Relaxed structures from a DFT study of these cases:
- S in place of one Sc atom 0.2 Å below the Al/Sc-terminated Al3Sc(111) surface
- S in place of one Sc atom 2.6 Å below the Al/Sc-terminated Al3Sc(111) surface
- S in place of one Sc atom 4.9 Å below the Al/Sc-terminated Al3Sc(111) surface

They can include metastable forms, forms that only their symmetry keeps from distorting, and reference structures, such as a clean host or a free molecule. Many lattices were held, and may come from another functional. Learned potentials proposed many of the starting structures, and made any amorphous part.

A slab (54 Al, 1 S and 17 Sc atoms), relaxed in rev-vdW-DF2 with the first 24 atoms held:
72
Lattice="10.0212 0 0 -5.0106 8.6786 0 0 0 25.3" pbc="T T F"
Sc 3.34 0 5.5
Al 8.351 0 5.5
Al 0.835 1.446 5.5
Al 5.846 1.446 5.5
Sc -1.67 2.893 5.5
Al 3.34 2.893 5.5
Al 0.835 4.339 5.5
Al 5.846 4.339 5.5
Al -1.67 5.786 5.5
Sc 3.34 5.786 5.5
Al -4.176 7.232 5.5
Al 0.835 7.232 5.5
Al 1.67 0 7.862
Sc 6.681 0 7.862
Al -0.835 1.446 7.862
Al 4.176 1.446 7.862
Sc 1.67 2.893 7.862
Al 6.681 2.893 7.862
Al -0.835 4.339 7.862
Al 4.175 4.339 7.862
Sc -3.34 5.786 7.862
Al 1.67 5.786 7.862
Al -0.835 7.232 7.862
Al 4.175 7.232 7.862
Sc 0.005 0.005 10.241
Al 5.017 0.004 10.239
Al 2.506 1.452 10.241
Al 7.517 1.453 10.233
Al 0.008 2.896 10.238
Sc 5.008 2.896 10.246
Al -2.508 4.345 10.239
Al 2.508 4.346 10.238
Sc 0.002 5.79 10.241
Al 5.015 5.789 10.238
Al -2.503 7.234 10.234
Al 2.506 7.238 10.238
Sc 3.352 0.006 12.625
Al 8.349 0.013 12.594
Al 0.84 1.442 12.609
Al 5.853 1.458 12.608
Sc -1.665 2.901 12.617
Al 3.334 2.901 12.614
Al 0.84 4.344 12.601
Al 5.841 4.332 12.62
Al -1.67 5.78 12.6
Sc 3.349 5.791 12.628
Al 0.832 7.238 12.603
Al 5.843 7.229 12.593
Sc 6.675 0.004 14.935
Sc 1.652 2.898 14.938
Sc -3.342 5.805 14.932
Al 1.698 0.006 14.999
Al 9.155 1.49 15.012
Al -0.861 4.317 15.011
Al 1.702 5.791 15.007
Al -0.847 7.234 14.984
Al 4.162 7.248 14.991
Al 4.199 1.496 15.136
Al 6.637 2.899 15.07
Al 4.191 4.316 15.139
Sc -0.008 0.013 17.282
Sc 0 5.785 17.297
Al 4.919 5.851 17.341
Al -0.086 8.621 17.325
Al 2.478 1.369 17.35
Al 2.501 4.439 17.396
Al 7.577 1.4 17.504
Al 0.027 2.903 17.491
Al -2.448 4.414 17.486
Al 2.494 7.268 17.53
Al -2.517 7.218 17.557
S 6.284 2.914 18.605

A slab (54 Al, 1 S and 17 Sc atoms), relaxed in rev-vdW-DF2 with the first 24 atoms held:
72
Lattice="10.0212 0 0 -5.0106 8.6786 0 0 0 25.3" pbc="T T F"
Sc 3.34 0 5.5
Al 8.351 0 5.5
Al 0.835 1.446 5.5
Al 5.846 1.446 5.5
Sc -1.67 2.893 5.5
Al 3.34 2.893 5.5
Al 0.835 4.339 5.5
Al 5.846 4.339 5.5
Al -1.67 5.786 5.5
Sc 3.34 5.786 5.5
Al -4.176 7.232 5.5
Al 0.835 7.232 5.5
Al 1.67 0 7.862
Sc 6.681 0 7.862
Al -0.835 1.446 7.862
Al 4.176 1.446 7.862
Sc 1.67 2.893 7.862
Al 6.681 2.893 7.862
Al -0.835 4.339 7.862
Al 4.175 4.339 7.862
Sc -3.34 5.786 7.862
Al 1.67 5.786 7.862
Al -0.835 7.232 7.862
Al 4.175 7.232 7.862
Sc 0.002 0.002 10.239
Al 5.018 0.003 10.242
Al 7.517 1.448 10.238
Al 2.507 1.455 10.242
Al 0.006 2.895 10.233
Al -2.507 4.345 10.237
Al 2.509 4.339 10.238
Sc 0.004 5.79 10.238
Al 5.016 5.787 10.24
Al -2.504 7.234 10.238
Al 2.505 7.235 10.242
Sc 5.016 2.893 10.257
Sc 3.346 0.014 12.618
Al 8.359 0.002 12.606
Al 0.841 1.448 12.6
Al 5.857 1.447 12.634
Sc -1.665 2.898 12.605
Al 3.35 2.898 12.627
Al 0.842 4.338 12.593
Al 5.853 4.339 12.63
Al -1.661 5.787 12.602
Sc 3.348 5.782 12.62
Al -4.176 7.234 12.598
Al 0.832 7.234 12.612
Sc -3.319 5.826 14.945
Al 1.709 0.025 14.975
Al 9.165 1.478 14.987
Sc 1.645 2.898 14.951
Al -0.857 4.326 14.984
Al 1.698 5.771 14.972
Al 4.184 7.218 14.977
Al -0.834 7.262 14.982
Sc 1.69 8.654 14.97
Al 4.187 1.492 15.136
Al 6.657 2.895 15.096
Al 4.182 4.31 15.134
Sc 0.016 0.022 17.276
Sc 0.019 5.769 17.263
Al 5.031 5.879 17.33
Al -0.002 8.592 17.327
Al 7.581 1.495 17.382
Al -0.024 2.897 17.416
Al -2.441 4.319 17.367
Al 2.539 1.419 17.488
Al 2.511 4.387 17.535
Al 2.536 7.185 17.5
Al -2.474 7.281 17.523
S 3.622 2.898 18.833

A slab (54 Al, 1 S and 17 Sc atoms), relaxed in rev-vdW-DF2 with the first 24 atoms held:
72
Lattice="10.0212 0 0 -5.0106 8.6786 0 0 0 25.3" pbc="T T F"
Sc 3.34 0 5.5
Al 8.351 0 5.5
Al 0.835 1.446 5.5
Al 5.846 1.446 5.5
Sc -1.67 2.893 5.5
Al 3.34 2.893 5.5
Al 0.835 4.339 5.5
Al 5.846 4.339 5.5
Al -1.67 5.786 5.5
Sc 3.34 5.786 5.5
Al -4.176 7.232 5.5
Al 0.835 7.232 5.5
Al 1.67 0 7.862
Sc 6.681 0 7.862
Al -0.835 1.446 7.862
Al 4.176 1.446 7.862
Sc 1.67 2.893 7.862
Al 6.681 2.893 7.862
Al -0.835 4.339 7.862
Al 4.175 4.339 7.862
Sc -3.34 5.786 7.862
Al 1.67 5.786 7.862
Al -0.835 7.232 7.862
Al 4.175 7.232 7.862
Sc 0.004 0.002 10.238
Al 5.021 0.001 10.239
Al 2.502 1.446 10.233
Al 7.514 1.452 10.231
Al 0.008 2.895 10.236
Sc 5.013 2.889 10.24
Al -2.502 4.342 10.243
Al 2.504 4.332 10.23
Sc 0.002 5.791 10.242
Al 5.018 5.786 10.244
Al -2.502 7.232 10.242
Al 2.502 7.243 10.234
Sc 3.359 0.015 12.596
Al 8.333 0.007 12.581
Al 0.837 1.439 12.624
Al 5.851 1.457 12.629
Sc -1.659 2.882 12.602
Al 3.321 2.886 12.579
Al 0.816 4.341 12.621
Sc 3.312 5.785 12.588
Al 0.82 7.23 12.629
Al 5.87 4.369 12.665
Al -1.715 5.784 12.664
Al -4.149 7.194 12.655
Al 4.206 4.335 14.855
Al 4.215 7.234 14.856
Al 4.161 1.407 15.028
Al -0.855 1.482 15.02
Sc 1.683 2.909 14.962
Al 6.682 2.924 14.978
Al -0.936 4.357 15.013
Al 1.712 5.787 15.049
Al -0.918 7.214 15.003
Al -3.333 8.635 14.98
Sc 1.689 8.663 14.974
S 5.358 5.775 16.581
Sc 4.901 3.035 17.287
Sc -0.052 5.781 17.297
Sc 4.902 8.534 17.283
Al 2.426 1.37 17.448
Al 4.969 0.069 17.515
Al 7.432 1.53 17.51
Al -0.058 2.825 17.51
Al -2.493 4.339 17.455
Al -2.479 7.241 17.459
Al 2.299 4.256 17.581
Al 2.299 7.31 17.594
Al 4.318 5.774 18.766

A slab (54 Al, 1 S and 17 Sc atoms), relaxed in rev-vdW-DF2 with the first 24 atoms held:
72
Lattice="10.0212 0 0 -5.0106 8.6786 0 0 0 25.3" pbc="T T F"
Sc 3.34 0 5.5
Al 8.351 0 5.5
Al 0.835 1.446 5.5
Al 5.846 1.446 5.5
Sc -1.67 2.893 5.5
Al 3.34 2.893 5.5
Al 0.835 4.339 5.5
Al 5.846 4.339 5.5
Al -1.67 5.786 5.5
Sc 3.34 5.786 5.5
Al -4.176 7.232 5.5
Al 0.835 7.232 5.5
Al 1.67 0 7.862
Sc 6.681 0 7.862
Al -0.835 1.446 7.862
Al 4.176 1.446 7.862
Sc 1.67 2.893 7.862
Al 6.681 2.893 7.862
Al -0.835 4.339 7.862
Al 4.175 4.339 7.862
Sc -3.34 5.786 7.862
Al 1.67 5.786 7.862
Al -0.835 7.232 7.862
Al 4.175 7.232 7.862
Sc -0.003 0.009 10.215
Al 5.023 -0.001 10.24
Al 2.5 1.45 10.238
Al 7.508 1.453 10.237
Al 0.002 2.899 10.239
Sc 5.006 2.891 10.245
Al 2.504 4.33 10.235
Sc 0.005 5.791 10.243
Al 5.017 5.785 10.242
Al -2.505 7.231 10.242
Al 2.507 7.24 10.236
Al 7.508 4.348 10.263
Sc 3.375 0.006 12.593
Al 0.828 1.436 12.592
Al 5.855 1.466 12.636
Al 3.341 2.885 12.63
Sc 8.355 2.881 12.624
Al 0.813 4.336 12.625
Sc 3.324 5.757 12.596
Al 0.84 7.219 12.636
Al 5.861 7.2 12.595
Al 3.352 8.676 12.591
Al 5.857 4.382 12.691
Al -1.717 5.796 12.684
Al 1.762 0.051 14.899
Al 4.084 7.181 14.893
Al 4.178 1.379 15.045
Al 9.171 1.47 15.009
Sc 1.646 2.867 14.975
Al 6.694 2.972 15.034
Al 4.209 4.318 15.01
Al -0.919 4.366 15.033
Al 1.717 5.751 15.031
Al -0.844 7.196 15.005
Sc 1.703 8.676 14.975
S 6.177 6.637 15.859
Sc 5.04 8.619 17.246
Sc 5.009 2.841 17.334
Sc 0.039 5.759 17.325
Al 2.545 1.377 17.481
Al 7.531 1.453 17.505
Al -0.025 2.874 17.464
Al 2.525 4.298 17.496
Al 7.517 4.323 17.513
Al 2.543 7.165 17.479
Al 0.017 8.649 17.488
Al 4.97 5.722 17.902
Al -2.431 7.239 17.913

A slab (54 Al, 1 S and 17 Sc atoms), relaxed in rev-vdW-DF2 with the first 24 atoms held:
72
Lattice="10.0212 0 0 -5.0106 8.6786 0 0 0 25.3" pbc="T T F"
Sc 3.34 0 5.5
Al 8.351 0 5.5
Al 0.835 1.446 5.5
Al 5.846 1.446 5.5
Sc -1.67 2.893 5.5
Al 3.34 2.893 5.5
Al 0.835 4.339 5.5
Al 5.846 4.339 5.5
Al -1.67 5.786 5.5
Sc 3.34 5.786 5.5
Al -4.176 7.232 5.5
Al 0.835 7.232 5.5
Al 1.67 0 7.862
Sc 6.681 0 7.862
Al -0.835 1.446 7.862
Al 4.176 1.446 7.862
Sc 1.67 2.893 7.862
Al 6.681 2.893 7.862
Al -0.835 4.339 7.862
Al 4.175 4.339 7.862
Sc -3.34 5.786 7.862
Al 1.67 5.786 7.862
Al -0.835 7.232 7.862
Al 4.175 7.232 7.862
Al 4.978 0.001 10.227
Sc 10.004 0.002 10.249
Al 7.513 1.448 10.216
Sc 4.996 2.927 10.217
Sc -0.018 5.758 10.221
Al 2.498 7.24 10.226
Al 2.529 1.41 10.315
Al 0.005 2.873 10.256
Al 2.496 4.348 10.257
Al 7.502 4.339 10.257
Al 5.018 5.806 10.262
Al -2.483 7.27 10.312
Al 5.87 1.542 12.489
Al 0.844 7.13 12.5
Al 8.331 0 12.618
Al 0.889 1.398 12.639
Al 3.284 2.882 12.611
Sc 8.334 2.866 12.644
Al 0.792 4.332 12.622
Al 5.798 4.34 12.627
Al -1.731 5.791 12.614
Sc 3.318 5.817 12.649
Al -4.117 7.273 12.639
S 4.281 0.011 13.415
Sc 1.572 8.666 14.918
Sc 1.573 2.93 14.961
Al 6.638 2.881 15.023
Al -0.912 4.298 15.035
Al 4.095 4.373 15.027
Sc 6.587 5.742 14.963
Al 1.629 5.788 15.023
Al -3.434 8.674 15.032
Al 9.107 1.448 15.068
Al 4.1 7.221 15.078
Al 3.992 1.561 15.178
Al -1.015 7.124 15.176
Sc 4.986 2.909 17.341
Sc -0.022 5.769 17.341
Sc 9.947 0.002 17.386
Al 2.443 1.443 17.542
Al -0.076 2.871 17.525
Al 7.497 4.321 17.514
Al 2.491 4.357 17.547
Al 4.935 5.81 17.529
Al 2.462 7.232 17.529
Al -0.071 8.676 17.54
Al 7.469 1.445 17.553
Al -2.563 7.238 17.571

A slab (54 Al, 1 S and 17 Sc atoms), relaxed in rev-vdW-DF2 with the first 24 atoms held:
72
Lattice="10.0212 0 0 -5.0106 8.6786 0 0 0 25.3" pbc="T T F"
Sc 3.34 0 5.5
Al 8.351 0 5.5
Al 0.835 1.446 5.5
Al 5.846 1.446 5.5
Sc -1.67 2.893 5.5
Al 3.34 2.893 5.5
Al 0.835 4.339 5.5
Al 5.846 4.339 5.5
Al -1.67 5.786 5.5
Sc 3.34 5.786 5.5
Al -4.176 7.232 5.5
Al 0.835 7.232 5.5
Al 1.67 0 7.862
Sc 6.681 0 7.862
Al -0.835 1.446 7.862
Al 4.176 1.446 7.862
Sc 1.67 2.893 7.862
Al 6.681 2.893 7.862
Al -0.835 4.339 7.862
Al 4.175 4.339 7.862
Sc -3.34 5.786 7.862
Al 1.67 5.786 7.862
Al -0.835 7.232 7.862
Al 4.175 7.232 7.862
Sc 9.993 0.004 10.248
Al 5.093 0.123 10.153
Al 0.025 2.893 10.244
Sc 5.031 2.924 10.246
Al 2.501 4.326 10.241
Al -2.647 7.232 10.159
Al 2.499 1.46 10.254
Al 7.54 1.456 10.271
Al -2.505 4.352 10.271
Sc -0.002 5.801 10.29
Al 4.997 5.774 10.278
Al 2.505 7.237 10.267
S -1.133 7.777 11.911
Al 0.944 1.357 12.614
Al 3.365 2.758 12.608
Sc -1.612 2.869 12.635
Al 5.846 4.3 12.636
Sc 3.338 5.72 12.639
Al 3.379 8.658 12.636
Al 5.87 1.43 12.657
Al 0.858 4.298 12.651
Al 5.855 7.201 12.652
Al -1.724 5.653 12.781
Al 0.98 7.205 12.784
Al -3.233 8.603 14.946
Al 4.192 1.319 14.967
Al -0.789 1.416 15.03
Sc 1.71 2.834 14.966
Al 6.759 2.847 15.034
Al 4.181 4.282 15.023
Sc 6.667 5.712 15.028
Al 4.171 7.142 15.045
Sc 1.736 8.654 15.03
Al -0.8 4.257 15.107
Al 1.721 5.715 15.107
Al -0.819 7.201 15.124
Sc 5.058 2.822 17.305
Sc 5.05 8.601 17.307
Sc 0.047 5.702 17.419
Al 2.569 1.343 17.466
Al 0.034 2.812 17.541
Al 5.014 5.718 17.529
Al 7.571 1.409 17.568
Al -2.451 4.248 17.56
Al 2.562 4.265 17.57
Al 2.559 7.148 17.568
Al -2.457 7.167 17.586
Al 0.031 8.61 17.558
